Relaxed structures from a DFT study of a free-standing (111) film of 8 cation layers cut from polar orthorhombic (Pca21) ZrO2; polar axis c, bare

They can include metastable forms, forms that only their symmetry keeps from distorting, and reference structures, such as a clean host or a free molecule. Many lattices were held, and may come from another functional. Learned potentials proposed many of the starting structures, and made any amorphous part.

A film (64 O and 32 Zr atoms), relaxed in r2SCAN+rVV10:
96
Lattice="7.1749 0 0 3.5716 6.3778 0 0 0 37" pbc="T T F"
O 1.047 0.016 7.022
O 8.721 5.805 7.134
O 3.546 2.446 7.224
O 6.947 2.568 7.643
Zr 3.473 5.009 7.941
Zr 5.149 1.404 8.017
Zr 1.781 1.629 7.984
Zr 7.268 4.62 8.228
O 3.364 0.272 8.742
O 9.049 3.739 8.775
O 5.21 4.394 8.793
O 6.535 0.133 9.184
O 4.725 2.035 9.936
O 1.564 1.493 10.03
O 7.238 4.595 10.323
Zr 3.487 0.479 10.884
O 3.404 4.507 10.939
Zr 8.878 3.392 11.046
Zr 5.371 3.72 10.951
Zr 7.192 0.287 11.163
O 6.968 2.317 11.675
O 5.446 5.807 11.698
O 5.202 0.08 11.813
O 2.95 2.072 12.112
O 8.315 4.059 12.931
O 5.148 3.529 13.007
O 7.23 0.235 13.329
O 3.397 0.133 13.929
Zr 7.055 2.501 13.851
Zr 5.257 5.422 14.044
Zr 8.954 5.736 13.958
Zr 3.583 2.295 14.123
O 5.434 1.458 14.674
O 3.366 4.32 14.669
O 1.597 2.086 14.779
O 6.523 4.083 15.097
O 4.713 6.063 15.928
O 8.724 5.55 15.998
O 3.619 2.241 16.303
Zr 3.448 4.507 16.844
Zr 1.779 1.372 16.939
O 6.97 2.141 16.906
Zr 5.254 1.065 17.027
Zr 7.149 4.305 17.101
O 9 3.469 17.654
O 6.934 6.329 17.652
O 5.169 4.083 17.76
O 10.093 6.096 18.083
O 4.713 1.695 18.91
O 1.548 1.187 18.98
O 7.187 4.25 19.286
Zr 3.446 0.136 19.819
Zr 5.35 3.382 19.921
O 3.366 4.15 19.886
Zr 8.822 3.078 20.015
Zr 3.542 6.321 20.086
O 6.931 1.963 20.643
O 5.395 5.481 20.635
O 8.736 6.091 20.743
O 2.923 1.729 21.059
O 8.281 3.706 21.898
O 5.123 3.202 21.965
O 3.582 6.258 22.271
Zr 7.013 2.157 22.824
Zr 8.923 5.395 22.91
O 6.935 6.16 22.875
Zr 5.219 5.086 22.993
Zr 3.549 1.952 23.051
O 5.387 1.11 23.604
O 3.32 3.969 23.61
O 1.57 1.711 23.714
O 6.492 3.752 24.058
O 4.656 5.694 24.88
O 8.717 5.202 24.962
O 3.593 1.927 25.242
Zr 1.752 1.015 25.849
O 6.93 1.799 25.827
Zr 3.406 4.148 25.78
Zr 5.203 0.739 26.001
Zr 7.138 3.995 26.072
O 1.791 3.107 26.613
O 6.884 6.007 26.567
O 5.143 3.717 26.732
O 10.058 5.744 27.042
O 1.467 0.823 27.862
O 4.669 1.354 27.867
O 7.172 3.976 28.237
Zr 5.32 3.139 28.784
O 3.289 3.779 28.843
Zr 1.585 2.586 28.886
Zr 6.956 6.226 28.888
Zr 3.365 5.993 29.009
O 6.842 1.781 29.552
O 5.24 5.147 29.561
O 8.709 5.72 29.729
O 2.777 1.399 29.978

A film (64 O and 32 Zr atoms), relaxed in r2SCAN+rVV10:
96
Lattice="7.1749 0 0 3.5716 6.3778 0 0 0 37.1" pbc="T T F"
O 8.798 5.255 7.014
O 4.709 6.285 7.202
O 3.5 2.554 7.306
O 7.075 2.535 7.673
Zr 1.805 1.581 8.05
Zr 3.36 4.982 7.965
Zr 5.152 1.879 8.302
Zr 7.347 4.586 8.278
O 3.532 0.308 8.737
O 5.251 4.047 8.745
O 9.055 3.691 9.018
O 6.385 0.183 9.196
O 1.56 1.386 10.086
O 4.604 2.101 10.201
O 7.2 4.649 10.411
Zr 3.472 0.437 10.931
O 3.4 4.543 11.012
Zr 8.869 3.346 11.142
Zr 5.383 3.789 11.109
Zr 7.134 0.274 11.212
O 6.958 2.329 11.719
O 5.42 5.821 11.815
O 5.169 0.104 11.918
O 2.867 2.047 12.228
O 8.272 4.074 13.014
O 5.128 3.521 13.111
O 7.203 0.246 13.402
Zr 7.038 2.496 13.935
Zr 8.932 5.741 14.046
O 3.37 0.133 14.059
Zr 3.552 2.284 14.216
Zr 5.226 5.435 14.153
O 5.415 1.46 14.768
O 3.339 4.32 14.753
O 1.564 2.094 14.885
O 6.491 4.074 15.192
O 4.674 6.07 16.023
O 8.702 5.546 16.093
O 3.593 2.241 16.398
Zr 3.418 4.503 16.936
Zr 1.754 1.375 17.044
O 6.942 2.138 17.016
Zr 5.228 1.06 17.125
Zr 7.121 4.3 17.194
O 6.905 6.326 17.746
O 8.974 3.466 17.752
O 5.138 4.087 17.857
O 10.063 6.089 18.184
O 4.683 1.692 19.008
O 1.522 1.183 19.082
O 7.16 4.244 19.383
Zr 3.421 0.131 19.918
Zr 5.324 3.378 20.022
O 3.339 4.145 19.99
Zr 8.794 3.074 20.119
Zr 10.69 6.314 20.188
O 6.904 1.957 20.745
O 5.369 5.476 20.736
O 8.708 6.084 20.844
O 2.896 1.722 21.161
O 8.252 3.7 22.001
O 5.096 3.197 22.067
O 3.555 6.25 22.372
Zr 6.985 2.15 22.926
Zr 8.895 5.389 23.013
O 6.908 6.153 22.979
Zr 5.191 5.08 23.095
Zr 3.521 1.944 23.156
O 5.359 1.104 23.706
O 3.292 3.962 23.714
O 1.541 1.703 23.817
O 6.463 3.744 24.161
O 4.629 5.687 24.984
O 8.688 5.197 25.066
O 3.564 1.919 25.347
O 6.901 1.791 25.933
Zr 3.377 4.142 25.883
Zr 1.722 1.008 25.955
Zr 5.174 0.733 26.108
Zr 7.108 3.988 26.176
O 1.761 3.101 26.717
O 6.854 5.999 26.674
O 5.113 3.708 26.837
O 10.03 5.737 27.146
O 1.437 0.816 27.968
O 4.64 1.346 27.974
O 7.141 3.968 28.342
Zr 5.29 3.132 28.89
O 3.259 3.772 28.947
Zr 1.554 2.579 28.992
Zr 6.926 6.219 28.996
Zr 10.51 5.984 29.113
O 6.811 1.774 29.658
O 5.21 5.139 29.667
O 8.679 5.712 29.835
O 2.746 1.392 30.086

A film (64 O and 32 Zr atoms), relaxed in r2SCAN+rVV10:
96
Lattice="7.1749 0 0 3.5716 6.3778 0 0 0 37.1" pbc="T T F"
O 4.579 6.149 7.007
O 3.823 2.76 7.256
O 8.707 5.727 7.341
O 6.83 2.554 7.688
Zr 3.477 4.708 7.937
Zr 5.023 1.397 8.088
Zr 1.258 1.31 8.249
Zr 7.237 4.595 8.336
O 3.254 0.308 8.781
O 8.97 3.564 8.851
O 5.2 4.45 9.007
O 6.804 0.265 9.147
O 4.727 1.995 10.018
O 1.557 1.442 10.28
O 7.257 4.624 10.425
Zr 3.456 0.477 10.973
O 3.36 4.522 10.982
Zr 5.357 3.717 11.059
Zr 8.862 3.376 11.153
Zr 7.172 0.261 11.276
O 6.925 2.33 11.773
O 5.433 5.775 11.83
O 5.188 0.077 11.894
O 2.994 2.095 12.214
O 8.31 4.057 13.035
O 5.125 3.541 13.128
O 7.211 0.241 13.431
O 3.385 0.14 14.033
Zr 7.035 2.509 13.955
Zr 8.933 5.742 14.066
Zr 3.571 2.305 14.232
Zr 5.243 5.427 14.154
O 5.421 1.463 14.781
O 3.347 4.329 14.783
O 1.58 2.086 14.878
O 6.518 4.092 15.203
O 4.7 6.069 16.04
O 8.71 5.559 16.107
O 3.603 2.247 16.415
Zr 1.764 1.379 17.048
O 6.956 2.148 17.015
Zr 3.433 4.515 16.954
Zr 5.239 1.072 17.139
Zr 7.135 4.313 17.212
O 8.985 3.476 17.763
O 6.92 6.335 17.765
O 5.155 4.088 17.87
O 10.077 6.102 18.195
O 4.699 1.7 19.023
O 1.533 1.192 19.09
O 7.173 4.254 19.396
Zr 3.433 0.142 19.933
Zr 5.336 3.388 20.033
O 3.352 4.155 19.995
Zr 8.807 3.082 20.125
Zr 10.703 6.324 20.198
O 5.381 5.485 20.747
O 6.917 1.966 20.755
O 8.722 6.094 20.855
O 2.908 1.733 21.171
O 8.265 3.709 22.009
O 5.108 3.205 22.076
O 3.568 6.261 22.382
Zr 6.998 2.159 22.935
Zr 8.908 5.398 23.02
O 6.921 6.163 22.986
Zr 5.205 5.089 23.103
Zr 3.534 1.954 23.165
O 5.372 1.113 23.715
O 3.305 3.971 23.722
O 1.554 1.713 23.826
O 6.476 3.754 24.169
O 4.643 5.696 24.992
O 8.701 5.206 25.074
O 3.577 1.929 25.356
O 6.914 1.801 25.941
Zr 3.39 4.151 25.89
Zr 1.736 1.017 25.963
Zr 5.187 0.741 26.117
Zr 7.121 3.997 26.185
O 1.774 3.11 26.725
O 6.868 6.009 26.682
O 5.125 3.718 26.846
O 10.043 5.746 27.154
O 1.45 0.826 27.976
O 4.654 1.355 27.982
O 7.154 3.978 28.35
Zr 5.303 3.141 28.899
Zr 1.567 2.588 29
O 3.272 3.782 28.956
Zr 6.939 6.229 29.004
Zr 10.523 5.994 29.121
O 6.825 1.784 29.666
O 5.223 5.149 29.676
O 8.692 5.721 29.843
O 2.76 1.402 30.093
